Relaxed point defects in CdAlAsSe (R3m)

Each is one defect in a periodic cell, named by the atoms that it adds and removes. Nearby atoms may have rearranged, and its site needn't be the most stable one. Unless it was free, the lattice is the bulk crystal's, which may come from another functional.

Al in place of one Se atom (Al13As12Cd12Se11, charge -1), relaxed in r2SCAN+rVV10:
48
Lattice="-8.2086 2.3696 -6.8859 -2.0521 -8.2936 -6.8859 -10.2607 1.1848 6.8859" pbc="T T T"
As -10.217 -5.9 -10.96
Al -10.256 -3.501 -10.328
Se -14.705 -3.64 -8.085
Se -6.159 -3.545 -8.079
Se -3.819 -7.179 -7.939
Se -10.368 -3.415 -7.933
Se -8.112 0.322 -7.938
Cd -8.274 -4.782 -7.129
Cd -12.543 -4.63 -6.956
Cd -4.143 -4.772 -6.902
Cd -6.209 -1.184 -6.894
Cd -10.144 -0.985 -6.88
Cd -16.879 -5.036 -6.731
Cd -19.88 -4.313 -6.55
As -8.128 -4.7 -4.554
As -12.33 -4.711 -4.372
As -14.375 -1.191 -4.373
As -4.106 -4.752 -4.282
As -10.255 -1.158 -4.289
As -6.169 -1.188 -4.275
As -12.285 2.353 -4.288
As -16.371 -4.794 -4.17
As -18.488 -1.118 -4.189
Al -10.179 -5.872 -3.863
Al -6.191 -5.922 -3.609
Al -16.416 -2.369 -3.603
Al -12.322 -2.353 -3.598
Al -8.224 -2.415 -3.607
Al -4.107 -2.376 -3.565
Al -14.354 1.168 -3.591
Al -14.294 -5.923 -3.466
Al -10.249 1.188 -3.508
Al -6.112 1.154 -3.438
Al -9.929 -5.785 -1.417
Se -8.459 -2.666 -1.196
Se -12.415 -2.245 -1.184
Se -14.304 1.028 -1.177
Se -4.138 -2.394 -1.149
Se -10.176 1.226 -1.099
Se -6.117 1.013 -1.043
Cd -6.24 -3.618 -0.081
Cd -8.246 -0.294 -0.064
Cd -3.904 -0.005 0.006
Cd -10.764 -3.835 0.128
Cd -12.214 0.052 0.08
As -8.191 -0.029 2.514
As -12.298 0.005 2.661
Al -10.219 -1.126 3.42

Al in place of one Se atom (Al13As12Cd12Se11, charge -3), loosely relaxed in r2SCAN+rVV10:
48
Lattice="-8.2086 2.3696 -6.8859 -2.0521 -8.2936 -6.8859 -10.2607 1.1848 6.8859" pbc="T T T"
As -10.333 -5.967 -11.066
Al -10.232 -3.579 -10.415
Se -14.133 -3.538 -8.098
Se -8.4 0.016 -8.095
Se -4.045 -7.197 -7.953
Se -10.211 -3.636 -8.001
Se -5.992 -3.365 -7.951
Cd -8.022 -4.703 -6.971
Cd -12.26 -4.899 -6.871
Cd -10.362 -1.243 -6.921
Cd -20.248 -4.593 -6.767
Cd -16.31 -3.942 -6.507
As -8.166 -4.748 -4.4
As -12.315 -4.79 -4.295
As -4.069 -4.755 -4.32
As -18.471 -1.245 -4.333
As -14.357 -1.196 -4.251
As -10.29 -1.214 -4.322
As -6.168 -1.152 -4.327
As -12.353 2.354 -4.293
As -16.36 -4.748 -4.039
Al -10.209 -5.97 -3.609
Al -6.134 -5.917 -3.599
Al -8.197 -2.391 -3.626
Al -4.106 -2.365 -3.611
Al -14.323 -6.006 -3.489
Al -12.304 -2.429 -3.503
Al -16.425 -2.34 -3.46
Al -10.321 1.146 -3.519
Al -14.44 1.206 -3.545
Al -6.172 1.2 -3.524
Al -9.97 -6.707 -1.288
Se -8.325 -2.522 -1.249
Se -4.186 -2.363 -1.184
Se -14.518 1.661 -1.154
Se -12.07 -2.548 -1.111
Se -10.435 1.05 -1.127
Se -6.208 1.163 -1.113
Cd -12.741 -0.128 -0.216
Cd -10.252 -4.376 -0.102
Cd -8.319 -0.181 -0.145
Cd -14.231 -3.578 -0.049
Cd -6.253 -3.553 -0.001
Cd -4.114 -0.001 0.001
Cd -16.487 0.288 -0.046
As -8.273 -0.075 2.422
As -12.353 -0.023 2.476
Al -10.315 -1.245 3.253

Al in place of one Se atom (Al13As12Cd12Se11, charge -2, atomic moments summing to 0.4 μB), relaxed in r2SCAN+rVV10:
48
Lattice="-8.2086 2.3696 -6.8859 -2.0521 -8.2936 -6.8859 -10.2607 1.1848 6.8859" pbc="T T T"
As -10.256 -5.922 -11.016
Al -10.257 -3.537 -10.352
Se -14.571 -3.654 -8.103
Se -6.08 -3.51 -8.054
Se -10.317 -3.486 -7.954
Se -3.902 -7.21 -7.946
Se -8.195 0.225 -7.949
Cd -8.177 -4.724 -7.061
Cd -12.478 -4.661 -6.941
Cd -10.221 -1.061 -6.899
Cd -16.849 -4.904 -6.696
Cd -19.948 -4.403 -6.654
As -8.157 -4.711 -4.495
As -12.341 -4.728 -4.363
As -14.375 -1.192 -4.373
As -4.091 -4.753 -4.302
As -10.269 -1.173 -4.305
As -6.159 -1.17 -4.302
As -12.304 2.353 -4.303
As -16.376 -4.784 -4.139
As -18.484 -1.133 -4.147
Al -10.217 -5.902 -3.754
Al -6.174 -5.916 -3.611
Al -16.406 -2.366 -3.576
Al -12.327 -2.37 -3.59
Al -8.209 -2.391 -3.611
Al -4.113 -2.377 -3.575
Al -14.371 1.171 -3.589
Al -14.314 -5.931 -3.463
Al -10.268 1.178 -3.522
Al -6.139 1.176 -3.464
Al -9.959 -5.765 -1.34
Se -8.395 -2.5 -1.216
Se -4.182 -2.416 -1.162
Se -12.337 -2.288 -1.179
Se -14.305 1.118 -1.178
Se -6.124 1.097 -1.066
Se -10.224 1.204 -1.113
Cd -6.308 -3.645 -0.093
Cd -8.222 -0.185 -0.055
Cd -14.325 -3.609 -0.033
Cd -3.975 -0.032 -0.01
Cd -16.447 0.062 -0.033
Cd -12.275 0.02 0.054
Cd -10.615 -3.855 0.177
As -8.213 -0.036 2.523
As -12.309 0.001 2.643
Al -10.24 -1.144 3.42

Al in place of one Cd atom (Al13As12Cd11Se12, charge +1), relaxed in r2SCAN+rVV10:
48
Lattice="-8.2086 2.3696 -6.8859 -2.0521 -8.2936 -6.8859 -10.2607 1.1848 6.8859" pbc="T T T"
As -10.251 -5.92 -11.405
Al -10.266 -3.549 -10.502
Se -10.251 -3.565 -8.081
Se -3.975 -7.182 -7.953
Se -14.391 -3.557 -8.02
Se -6.181 -3.566 -8.005
Se -8.207 0.144 -7.955
Cd -12.312 -4.732 -6.886
Cd -4.111 -4.723 -6.865
Cd -14.369 -1.183 -6.867
Cd -10.286 -1.207 -6.885
Cd -6.14 -1.195 -6.862
Cd -16.399 -4.769 -6.818
Cd -8.249 -4.76 -6.834
As -12.312 -4.737 -4.284
As -4.126 -4.743 -4.28
As -14.367 -1.186 -4.276
As -10.263 -1.196 -4.299
As -6.171 -1.202 -4.279
As -12.324 2.374 -4.3
As -8.24 -4.759 -4.236
As -16.393 -4.747 -4.228
As -18.461 -1.164 -4.232
Al -14.325 -5.947 -3.553
Al -12.313 -2.364 -3.56
Al -4.105 -2.371 -3.57
Al -14.36 1.182 -3.56
Al -10.256 1.188 -3.64
Al -6.155 1.177 -3.614
Al -10.292 -5.944 -3.541
Al -6.169 -5.931 -3.549
Al -16.405 -2.365 -3.537
Al -8.222 -2.378 -3.549
Se -4.102 -2.365 -1.157
Se -10.212 1.216 -1.218
Se -6.166 1.202 -1.193
Se -12.314 -2.367 -1.144
Se -8.232 -2.396 -1.134
Se -14.363 1.188 -1.144
Se -10.368 -5.993 -1.046
Cd -12.267 0.028 -0.026
Cd -8.209 -0.008 -0.004
Cd -4.141 -0.004 0
Cd -10.288 -3.535 0.062
As -12.315 -0.002 2.581
As -8.207 -0.003 2.599
Al -10.259 -1.143 3.329
Al -10.253 1.185 6.757

As in place of one Se atom (Al23As24Cd23Se22, charge -1), relaxed in r2SCAN+rVV10:
92
Lattice="0 2.3696 13.7717 12.3129 -2.3696 6.8859 10.2607 10.6633 0" pbc="T T T"
As 4.097 -0.003 2.591
As 6.148 3.558 2.6
As 8.197 7.104 2.593
As 12.318 7.102 2.594
As 10.257 10.673 2.594
Al 4.098 2.363 3.309
Al 8.203 2.374 3.31
Al 6.161 5.928 3.325
Al 10.255 5.93 3.303
Al 12.297 9.47 3.311
Se 10.267 -1.152 5.736
Se 4.109 2.369 5.721
Se 8.203 2.387 5.725
Se 12.31 2.385 5.731
Se 6.151 5.928 5.741
Se 10.257 5.924 5.721
Se 14.364 5.928 5.743
Se 8.216 9.485 5.73
Se 12.313 9.484 5.73
Se 16.423 9.476 5.731
Cd 2.06 1.188 6.903
Cd 6.16 1.184 6.891
Cd 10.256 1.198 6.896
Cd 14.358 1.189 6.897
Cd 4.108 4.731 6.904
Cd 16.419 4.744 6.906
Cd 8.211 4.751 6.901
Cd 12.304 4.752 6.901
Cd 10.263 8.287 6.9
Cd 14.364 8.302 6.901
Cd 18.498 8.281 6.875
As 2.05 1.186 9.485
As 6.154 1.182 9.481
As 10.264 1.187 9.489
As 14.359 1.187 9.49
As 4.104 4.737 9.494
As 8.206 4.738 9.491
As 12.309 4.736 9.492
As 16.415 4.737 9.499
As 10.259 8.291 9.483
As 14.362 8.294 9.493
As 18.468 8.294 9.476
Al 8.206 -0.002 10.196
Al 12.309 -0.012 10.211
Al 2.049 3.547 10.217
Al 6.154 3.549 10.206
Al 10.254 3.552 10.211
Al 14.359 3.553 10.21
Al 8.212 7.108 10.216
Al 12.301 7.108 10.216
Al 16.415 7.111 10.206
Al 20.524 7.102 10.197
Al 14.355 10.668 10.215
Al 10.255 10.66 10.262
Se 8.222 0.009 12.607
Se 12.317 0.01 12.625
Se 6.142 3.54 12.618
Se 14.369 3.545 12.623
Se 2.043 3.58 12.623
Se 10.262 3.57 12.624
Se 8.182 7.105 12.621
Se 12.345 7.104 12.62
Se 16.431 7.108 12.622
Se 14.392 10.642 12.621
As 10.269 10.664 12.627
Cd 4.069 2.349 13.762
Cd 8.208 2.376 13.779
Cd 12.308 2.375 13.795
Cd 6.152 5.915 13.778
Cd 14.373 5.923 13.785
Cd 18.485 5.931 13.794
Cd 10.263 5.967 13.759
Cd 8.306 9.532 13.751
Cd 12.231 9.535 13.752
Cd 16.435 9.483 13.788
Cd 20.522 9.482 13.79
Cd 10.258 12.927 13.751
As 8.202 2.373 16.371
As 12.307 2.369 16.384
As 10.259 5.923 16.359
As 14.37 5.926 16.379
As 18.471 5.929 16.384
As 16.413 9.475 16.379
As 20.518 9.48 16.371
Al 6.146 1.184 17.087
Al 10.248 1.177 17.102
Al 12.307 4.741 17.087
Al 16.418 4.737 17.096
Al 14.351 8.299 17.099
Al 18.469 8.303 17.106
Se 16.415 4.746 19.509
Se 18.458 8.279 19.511
